Relaxed crystal structures

Cs2MnFe3As4 (C222), relaxed in r2SCAN:
{"group": "C222", "cell": {"a": 5.735, "b": 15.175, "c": 5.737}, "sites": [["Mn", "2a", 0, 0, 0], ["Fe", "2b", 0, 0.5, 0], ["Fe", "2c", 0.5, 0, 0.5], ["Fe", "2d", 0, 0, 0.5], ["Cs", "4k", 0.25, 0.25, 0.7522], ["As", "8l", 0.2585, 0.0903, 0.2587]]}

CsK2Fe8Te8 (Immm), relaxed in r2SCAN:
{"group": "Immm", "cell": {"a": 5.662, "b": 33.179, "c": 5.859}, "sites": [["Cs", "2a", 0, 0, 0], ["K", "4h", 0, 0.2493, 0.5], ["Fe", "16o", 0.2491, 0.1318, 0.2171], ["Te", "4h", 0, 0.4238, 0.5], ["Te", "4h", 0, 0.0851, 0.5], ["Te", "4g", 0, 0.1887, 0], ["Te", "4g", 0, 0.3204, 0]]}

CsFe3Te3 (P-3), relaxed in r2SCAN:
{"group": "P-3", "cell": {"a": 10.265, "c": 4.448}, "sites": [["Cs", "2d", "1/3", "2/3", 0.2198], ["Fe", "6g", 0.0217, 0.167, 0.2133], ["Te", "6g", 0.0424, 0.3274, 0.7252]]}

CsRb2Fe8Te8 (Immm), relaxed in r2SCAN:
{"group": "Immm", "cell": {"a": 5.699, "b": 33.613, "c": 5.878}, "sites": [["Cs", "2a", 0, 0, 0], ["Rb", "4h", 0, 0.2495, 0.5], ["Fe", "16o", 0.2497, 0.1295, 0.217], ["Te", "4h", 0, 0.4252, 0.5], ["Te", "4h", 0, 0.0837, 0.5], ["Te", "4g", 0, 0.1851, 0], ["Te", "4g", 0, 0.3235, 0]]}

CsK2Fe8Te8 (Cm), relaxed in r2SCAN:
{"group": "Cm", "cell": {"a": 11.809, "b": 11.294, "c": 8.589, "beta": 109.78}, "sites": [["Cs", "2a", 0.3747, 0, 0.4977], ["K", "4b", 0.1275, 0.2513, 0.5032], ["Fe", "4b", 0.1084, 0.1224, 0.0047], ["Fe", "4b", 0.107, 0.3746, -0.0061], ["Fe", "4b", 0.8912, 0.1227, 0], ["Fe", "4b", 0.8937, 0.375, -0.0017], ["Te", "2a", 0.0523, 0, 0.2359], ["Te", "2a", 0.5622, 0, 0.228], ["Te", "4b", 0.2969, 0.2515, 0.1894], ["Te", "4b", 0.9436, 0.2423, 0.769], ["Te", "2a", 0.2029, 0, 0.809], ["Te", "2a", 0.702, 0, 0.8024]]}
